Relaxed point defects in Sr2ZnWO6 (P21/c)

Each is one defect in a periodic cell, named by the atoms that it adds and removes. Nearby atoms may have rearranged, and its site needn't be the most stable one. Unless it was free, the lattice is the bulk crystal's, which may come from another functional.

Na in place of one Sr atom (NaO48Sr15W8Zn8, charge +1), loosely relaxed in r2SCAN:
80
Lattice="0 -11.2128 0 5.6203 -5.6064 -7.9214 5.6327 -5.6064 7.9232" pbc="T T T"
Zn 5.588 -11.212 -7.783
Sr 5.643 -14.098 -5.951
Sr 5.679 -8.449 -5.916
O 5.415 -5.636 -5.856
O 5.289 -11.191 -5.838
O 6.809 -12.683 -4.152
O 7.071 -9.998 -4.208
O 7.127 -15.629 -4.133
O 6.872 -7.069 -4.064
Zn 8.39 -14.035 -3.962
Zn 8.387 -8.464 -3.958
Zn 2.88 -13.965 -3.932
W 5.608 -11.197 -3.938
W 5.597 -5.599 -3.931
O 4.469 -15.29 -3.845
O 4.147 -6.804 -3.787
O 4.13 -12.395 -3.729
O 4.402 -9.727 -3.726
O 5.833 -16.806 -2.037
Sr 5.58 -13.929 -1.971
O 5.931 -11.229 -2.049
Sr 8.452 -11.198 -1.99
Sr 5.577 -8.319 -1.973
Sr 8.322 -16.745 -1.936
O 8.123 -14.05 -1.891
Sr 2.811 -11.153 -1.946
O 8.113 -8.562 -1.868
O 2.507 -8.494 -1.939
Na 3.18 -5.52 -1.875
O 2.612 -2.739 -1.885
O 9.687 -18.236 -0.256
O 9.909 -15.342 -0.316
O 9.706 -12.622 -0.208
O 4.078 -12.549 -0.165
O 4.193 -9.644 -0.189
O 4.031 -6.969 -0.198
O 9.804 -20.96 -0.141
O 4.273 -15.242 -0.124
W 2.767 -8.36 -0.068
W 8.454 -14.053 -0.005
Zn 5.617 -11.211 -0.04
Zn 11.231 -11.246 0.002
W 8.401 -8.441 0.015
Zn 5.599 -5.614 -0.006
W 2.817 -2.815 -0.01
O 1.294 -7.112 0.088
O 7.218 -15.505 0.22
O 7.027 -12.799 0.244
O 1.473 -9.801 0.154
O 6.973 -7.171 0.169
O 1.538 -4.206 0.218
O 1.372 -1.528 0.167
O 7.122 -9.857 0.322
O 8.695 -19.587 1.922
Sr 5.622 -14.204 1.894
O 8.781 -14.05 1.886
O 3.082 -13.897 1.924
Sr 2.623 -11.259 1.866
O 2.989 -8.365 1.869
Sr 5.541 -8.403 1.924
Sr 8.405 -16.914 2.009
Sr 8.505 -11.318 1.963
Sr 2.773 -5.689 1.957
O 5.319 -5.651 2.042
O 5.213 -11.178 2.055
O 6.802 -12.676 3.642
O 7.039 -15.591 3.716
W 5.503 -11.343 3.838
O 7.145 -9.972 3.847
O 6.838 -7.083 3.768
W 5.608 -5.633 3.944
Zn 8.434 -14 3.958
O 4.357 -15.388 4.117
O 4.159 -6.891 4.147
O 4.432 -9.842 4.256
O 4.256 -12.498 4.487
O 6.771 -10.541 5.189
O 5.864 -16.811 5.845
Sr 5.615 -14.152 6.02
Sr 5.661 -8.304 5.962

Na in place of one Sr atom (NaO120Sr39W20Zn20, charge -1), relaxed in r2SCAN:
200
Lattice="5.6203 -11.2128 -7.9214 5.6327 -11.2128 7.9232 -11.2468 -5.6064 7.9205" pbc="T T T"
Zn 5.621 -11.212 -7.917
O 5.33 -11.197 -5.859
O 7.098 -15.608 -4.182
O 1.203 -12.698 -4.211
Zn 2.805 -13.987 -3.939
W 5.589 -11.207 -3.939
Zn 2.816 -8.445 -3.943
O 4.45 -9.693 -3.797
O 4.415 -15.331 -3.745
O 4.141 -12.407 -3.726
O 5.918 -16.85 -2.062
O 0.334 -11.236 -2.075
Sr 2.827 -16.72 -1.971
Sr -0.008 -13.902 -1.98
Sr 5.585 -13.894 -1.973
Na 2.835 -11.114 -1.977
Sr 0.005 -8.332 -1.976
O 2.501 -14.128 -1.896
O 2.536 -8.428 -1.894
O 9.913 -20.839 -0.219
O 4.025 -18.151 -0.221
O -1.34 -15.228 -0.227
O 4.288 -15.229 -0.2
O -1.6 -12.533 -0.235
O 3.999 -12.535 -0.24
O -1.346 -9.634 -0.226
O 4.304 -9.609 -0.161
O -1.6 -6.936 -0.223
W 8.441 -19.622 0.002
Zn 0.008 -16.81 0.001
Zn 5.621 -16.814 0.001
W -2.808 -14.01 -0.005
W 2.808 -13.992 -0.02
Zn 0.032 -11.214 -0.024
Zn 5.592 -11.212 -0.02
W -2.81 -8.411 -0.002
W 2.816 -8.442 -0.016
Zn 0.009 -5.614 0.002
O 7.233 -21.1 0.22
O 1.34 -18.41 0.214
O 6.968 -18.405 0.212
O -4.021 -15.488 0.217
O 1.604 -15.501 0.24
O 7.231 -15.498 0.23
O -4.28 -12.794 0.216
O 1.315 -12.823 0.224
O 1.35 -7.183 0.211
O 1.602 -4.271 0.222
O 1.576 -9.86 0.252
O -2.512 -19.579 1.896
O 3.112 -19.587 1.896
O 8.746 -19.576 1.892
O -2.505 -13.974 1.891
O 3.111 -13.971 1.895
O -2.505 -8.375 1.895
O 3.103 -8.36 1.906
O -2.505 -2.764 1.897
Sr 8.428 -22.524 2.003
Sr 0.017 -19.719 1.978
Sr 5.642 -19.731 1.98
Sr -2.851 -16.919 1.998
Sr 2.806 -16.902 1.975
Sr 8.425 -16.924 1.992
Sr -5.599 -14.131 1.979
Sr 0.027 -14.126 1.976
Sr 5.633 -14.119 1.978
Sr -2.824 -11.307 1.98
Sr 2.795 -11.311 1.965
Sr 0.032 -8.5 1.969
Sr -2.827 -5.701 1.985
Sr 2.793 -5.731 1.967
Sr 0.025 -2.888 1.981
O 5.323 -22.394 2.065
O -0.309 -16.79 2.069
O 5.335 -16.791 2.068
O -5.927 -11.172 2.061
O -0.297 -11.181 2.063
O 5.326 -11.189 2.065
O -0.3 -5.572 2.065
O 1.468 -21.202 3.745
O 7.078 -21.175 3.692
O 1.219 -18.297 3.74
O 6.849 -18.296 3.749
O -4.142 -15.61 3.739
O 1.474 -15.606 3.746
O 7.101 -15.6 3.745
O -4.411 -12.686 3.734
O 1.211 -12.694 3.747
O -4.153 -9.993 3.741
O 1.473 -10.001 3.747
O -4.413 -7.082 3.732
O -4.157 -4.386 3.733
O -4.423 -18.297 3.754
O 1.205 -7.084 3.752
W -0.001 -22.422 3.962
W 5.666 -22.42 3.983
Zn -2.822 -19.62 3.962
Zn 2.824 -19.625 3.963
W 0.004 -16.824 3.961
W 5.635 -16.825 3.964
Zn -2.818 -14.025 3.958
Zn 2.818 -14.017 3.954
W -5.625 -11.215 3.959
W 0.001 -11.216 3.957
W 5.628 -11.214 3.961
Zn -2.811 -8.409 3.959
Zn 2.814 -8.41 3.955
W -5.623 -5.601 3.957
W -0.001 -5.6 3.963
O 4.169 -23.641 4.186
O 4.413 -20.955 4.188
O -1.213 -20.946 4.189
O -1.464 -18.044 4.185
O 4.164 -18.041 4.182
O -1.204 -15.345 4.187
O 4.419 -15.347 4.18
O -7.096 -12.424 4.175
O -1.472 -12.433 4.177
O 4.159 -12.432 4.185
O -6.833 -9.733 4.178
O -1.21 -9.738 4.181
O 4.419 -9.737 4.183
O -7.095 -6.824 4.174
O -1.475 -6.817 4.179
Sr -0.013 -25.129 5.946
O 0.306 -22.456 5.86
Sr -2.799 -22.328 5.936
Sr 2.838 -22.326 5.924
Sr -0.014 -19.526 5.95
O 0.307 -16.86 5.86
O 5.931 -16.852 5.86
O -5.304 -16.827 5.86
Sr -2.796 -16.718 5.924
Sr 2.837 -16.723 5.937
Sr -5.655 -13.934 5.948
Sr -0.01 -13.917 5.948
Sr 5.617 -13.922 5.945
O -5.321 -11.249 5.856
O 0.299 -11.249 5.859
Sr -2.791 -11.12 5.938
Sr 2.83 -11.116 5.939
Sr -5.639 -8.31 5.939
Sr -0.013 -8.312 5.943
O -5.321 -5.647 5.852
Sr -8.417 -5.506 5.936
O 2.513 -25.264 6.022
O -3.122 -19.665 6.027
O 2.511 -19.654 6.027
O 2.52 -14.058 6.025
O -3.116 -14.047 6.026
Sr -8.416 -11.13 5.951
O -8.73 -8.446 6.023
O -3.111 -8.449 6.024
O 2.518 -8.447 6.023
O -1.595 -23.75 7.691
O -1.341 -20.838 7.702
O -1.603 -18.147 7.697
O -1.341 -15.237 7.701
O 4.29 -15.241 7.706
O -7.222 -12.536 7.713
O -1.594 -12.547 7.701
O 4.036 -12.545 7.695
O -6.958 -9.622 7.705
O -1.338 -9.63 7.701
O -7.217 -6.93 7.697
Zn 0.005 -22.425 7.922
W -2.817 -19.622 7.92
Zn 0.003 -16.82 7.922
W -2.815 -14.02 7.923
W 2.824 -14.017 7.925
Zn -5.626 -11.221 7.924
Zn 0.005 -11.215 7.935
W -8.428 -8.406 7.92
W -2.81 -8.414 7.923
O 1.604 -21.095 8.146
O -4.292 -18.408 8.135
O 1.351 -18.403 8.143
O -4.022 -15.494 8.143
O 1.608 -15.492 8.145
O -4.276 -12.796 8.145
O 1.355 -12.799 8.134
O -4.018 -9.892 8.146
O -9.898 -7.187 8.13
O -2.509 -19.581 9.817
O -2.508 -13.985 9.82
Sr 0.02 -19.719 9.899
Sr -2.83 -16.918 9.903
Sr -5.62 -14.109 9.895
Sr 0.015 -14.101 9.895
Sr -2.803 -11.31 9.923
O -0.3 -16.785 9.983
O -5.924 -11.17 9.991
O -4.406 -18.297 11.664
O -4.148 -15.601 11.665
O -4.407 -12.684 11.664
Zn -2.803 -19.623 11.882
Zn -2.798 -14.008 11.884
O -1.204 -15.343 12.107
O -7.088 -12.429 12.106
O -5.314 -16.856 13.779

Na in place of one Sr atom (NaO48Sr15W8Zn8, charge +1), loosely relaxed in HSE06:
80
Lattice="0 -11.2128 0 5.6203 -5.6064 -7.9214 5.6327 -5.6064 7.9232" pbc="T T T"
Zn 5.583 -11.208 -7.771
Sr 5.645 -14.104 -5.945
Sr 5.68 -8.454 -5.913
O 5.409 -5.631 -5.852
O 5.278 -11.193 -5.823
O 6.794 -12.681 -4.151
O 7.069 -10.01 -4.215
O 7.127 -15.639 -4.142
O 6.86 -7.071 -4.067
Zn 8.389 -14.031 -3.96
Zn 8.386 -8.465 -3.958
Zn 2.881 -13.965 -3.933
W 5.608 -11.198 -3.936
W 5.599 -5.6 -3.936
O 4.481 -15.292 -3.841
O 4.153 -6.799 -3.791
O 4.132 -12.384 -3.717
O 4.417 -9.727 -3.72
O 5.939 -11.227 -2.058
O 5.841 -16.807 -2.047
Sr 5.576 -13.927 -1.971
Sr 8.453 -11.193 -1.992
Sr 5.579 -8.314 -1.973
Sr 8.328 -16.737 -1.939
O 8.112 -14.048 -1.88
Sr 2.81 -11.148 -1.941
O 8.106 -8.571 -1.859
O 2.499 -8.493 -1.928
Na 3.176 -5.515 -1.878
O 2.605 -2.741 -1.876
O 9.68 -18.24 -0.267
O 9.901 -15.33 -0.317
O 9.699 -12.625 -0.216
O 4.069 -12.549 -0.176
O 4.191 -9.636 -0.196
O 4.022 -6.97 -0.201
O 9.804 -20.952 -0.144
O 4.272 -15.232 -0.126
W 2.768 -8.361 -0.064
W 8.453 -14.051 -0.003
Zn 5.617 -11.209 -0.042
Zn 11.233 -11.245 0.001
W 8.404 -8.44 0.015
Zn 5.6 -5.613 -0.008
W 2.816 -2.813 -0.011
O 1.296 -7.119 0.093
O 7.23 -15.504 0.226
O 1.482 -9.799 0.163
O 6.98 -7.176 0.17
O 1.547 -4.204 0.232
O 1.371 -1.539 0.174
O 7.03 -12.805 0.253
O 7.134 -9.855 0.334
O 8.707 -19.575 1.91
Sr 5.62 -14.21 1.892
O 8.79 -14.05 1.877
O 3.088 -13.893 1.916
Sr 2.615 -11.269 1.859
O 2.993 -8.359 1.864
Sr 5.539 -8.393 1.913
Sr 8.404 -16.919 2.013
Sr 8.515 -11.328 1.953
Sr 2.774 -5.695 1.96
O 5.313 -5.643 2.049
O 5.197 -11.171 2.063
O 6.784 -12.675 3.649
O 7.041 -15.603 3.716
W 5.495 -11.335 3.834
O 7.137 -9.992 3.828
O 6.826 -7.089 3.762
W 5.61 -5.634 3.943
Zn 8.436 -14.001 3.958
O 4.371 -15.391 4.126
O 4.161 -6.879 4.154
O 4.447 -9.838 4.261
O 4.264 -12.488 4.495
O 6.781 -10.544 5.157
O 5.874 -16.824 5.837
Sr 5.609 -14.164 6.026
Sr 5.658 -8.304 5.963

Na in place of one Sr atom (NaO48Sr15W8Zn8, charge -1), loosely relaxed in HSE06:
80
Lattice="0 -11.2128 0 5.6203 -5.6064 -7.9214 5.6327 -5.6064 7.9232" pbc="T T T"
Sr 5.663 -14.16 -5.943
O 5.317 -11.168 -5.853
Sr 5.666 -8.497 -5.949
O 5.312 -5.597 -5.847
O 7.107 -15.633 -4.185
O 6.807 -12.696 -4.187
O 7.103 -10.023 -4.175
O 6.806 -7.087 -4.164
W 5.616 -11.211 -3.963
Zn 2.814 -2.835 -3.951
Zn 2.808 -8.388 -3.942
W 5.59 -5.605 -3.937
O 4.466 -15.298 -3.791
O 4.133 -12.399 -3.743
O 4.436 -9.721 -3.738
O 4.137 -6.786 -3.717
O 5.948 -16.829 -2.065
O 5.927 -11.263 -2.072
Sr 8.455 -16.706 -2.017
Sr 5.593 -13.916 -1.973
Sr 2.826 -11.125 -1.953
Sr 8.456 -11.109 -1.986
Sr 5.589 -8.282 -1.975
Na 2.838 -5.499 -1.98
O 8.12 -14.05 -1.886
O 2.491 -8.535 -1.891
O 8.117 -8.456 -1.891
O 2.526 -2.832 -1.89
O 9.626 -18.135 -0.254
O 3.983 -6.93 -0.251
O 9.917 -20.819 -0.229
O 4.306 -15.202 -0.172
O 9.913 -15.223 -0.237
O 4.012 -12.541 -0.212
O 9.639 -12.541 -0.231
O 4.3 -9.598 -0.209
W 8.44 -19.619 -0.003
W 8.441 -14.019 0.004
Zn 0.014 -11.217 0.006
Zn 5.613 -11.214 0.015
W 2.808 -8.388 -0.023
Zn 0.028 -5.61 -0.025
Zn 5.594 -5.606 -0.017
W 2.815 -2.837 -0.02
O 7.247 -15.492 0.235
O 6.973 -12.812 0.228
O 1.623 -9.897 0.247
O 7.257 -9.893 0.231
O 1.307 -7.234 0.217
O 6.952 -7.215 0.22
O 1.347 -1.596 0.2
O 1.595 -4.26 0.252
O 8.763 -19.565 1.877
O 3.099 -13.969 1.896
O 8.77 -13.978 1.89
O 3.115 -8.355 1.882
Sr 8.426 -16.928 1.986
Sr 5.614 -14.101 1.969
Sr 2.796 -11.335 1.985
Sr 8.422 -11.33 1.998
Sr 5.63 -8.536 1.977
Sr 2.787 -5.719 1.97
O 5.309 -11.177 2.077
O 5.306 -5.572 2.067
O 7.095 -15.616 3.723
O 6.826 -12.696 3.704
O 7.083 -9.978 3.682
O 6.826 -7.084 3.729
Zn 2.812 -8.425 3.948
Zn 2.814 -14.005 3.959
W 5.665 -11.208 3.98
W 5.63 -5.609 3.955
O 4.434 -15.343 4.192
O 4.173 -12.419 4.197
O 4.432 -9.74 4.201
O 4.15 -6.81 4.176
O 5.936 -16.868 5.843
O 5.975 -11.237 5.837
Sr 5.62 -13.897 5.944
Sr 5.626 -8.311 5.943

Na in place of one Sr atom (NaO48Sr15W8Zn8, atomic moments summing to 0.8 μB), relaxed in HSE06:
80
Lattice="0 -11.2128 0 5.6203 -5.6064 -7.9214 5.6327 -5.6064 7.9232" pbc="T T T"
Sr 5.642 -14.06 -6.019
Sr 5.669 -8.544 -6.008
O 5.332 -11.202 -5.854
O 5.318 -5.582 -5.819
O 7.158 -15.634 -4.215
O 6.806 -12.724 -4.17
O 7.122 -10.049 -4.178
O 6.623 -7.184 -4.131
W 5.721 -16.732 -3.959
W 5.632 -11.22 -3.963
O 4.433 -9.733 -3.761
O 4.377 -15.444 -3.727
O 4.161 -12.442 -3.74
O 4.105 -6.843 -3.714
O 5.989 -16.828 -2.087
O 5.923 -11.245 -2.072
Sr 2.824 -11.14 -1.971
Sr 8.462 -11.106 -1.984
Sr 8.534 -16.691 -1.945
O 8.126 -14.067 -1.884
Sr 5.582 -13.888 -1.94
O 2.497 -8.556 -1.902
O 8.152 -8.445 -1.895
Sr 5.615 -8.309 -1.947
O 2.535 -2.833 -1.888
Na 2.733 -5.45 -1.827
O 4.004 -6.94 -0.283
O 9.916 -20.829 -0.216
O 9.651 -18.153 -0.205
O 9.924 -15.215 -0.214
O 4.018 -12.54 -0.214
O 9.641 -12.536 -0.232
O 4.283 -9.622 -0.19
O 4.31 -15.194 -0.143
W 8.439 -14.008 0.008
Zn 0.016 -11.206 -0.002
Zn 5.629 -11.209 0.007
W 2.817 -8.386 -0.037
W 8.44 -8.413 -0.002
Zn 0.027 -5.603 -0.025
Zn 5.608 -5.604 -0.02
W 2.811 -2.828 -0.022
O 7.261 -15.492 0.247
O 6.967 -12.814 0.212
O 7.251 -9.891 0.207
O 1.333 -7.203 0.179
O 6.966 -7.213 0.207
O 1.602 -4.265 0.24
O 1.344 -1.587 0.177
O 1.6 -9.869 0.257
O 8.745 -19.595 1.89
O 3.059 -13.934 1.899
O 8.769 -13.942 1.898
Sr 2.875 -11.311 1.893
O 3.112 -8.33 1.871
Sr 8.429 -16.945 1.985
Sr 5.602 -14.101 1.968
Sr 8.418 -11.297 1.993
Sr 5.633 -8.521 1.979
Sr 2.805 -5.714 1.958
O 5.339 -11.187 2.063
O 5.317 -5.607 2.06
O 7.1 -15.633 3.696
O 6.801 -12.707 3.734
O 7.063 -9.983 3.695
O 6.827 -7.088 3.753
W 5.628 -5.608 3.948
Zn 8.377 -14.068 3.959
Zn 2.82 -14.011 3.953
W 5.648 -11.205 3.973
Zn 2.856 -8.371 3.954
Zn 8.427 -8.446 3.978
O 4.444 -15.328 4.153
O 4.114 -12.384 4.157
O 4.425 -9.723 4.174
O 4.148 -6.795 4.187
O 5.929 -16.834 5.836
O 5.911 -11.244 5.838
Sr 5.619 -13.909 5.937
Sr 5.626 -8.303 5.939
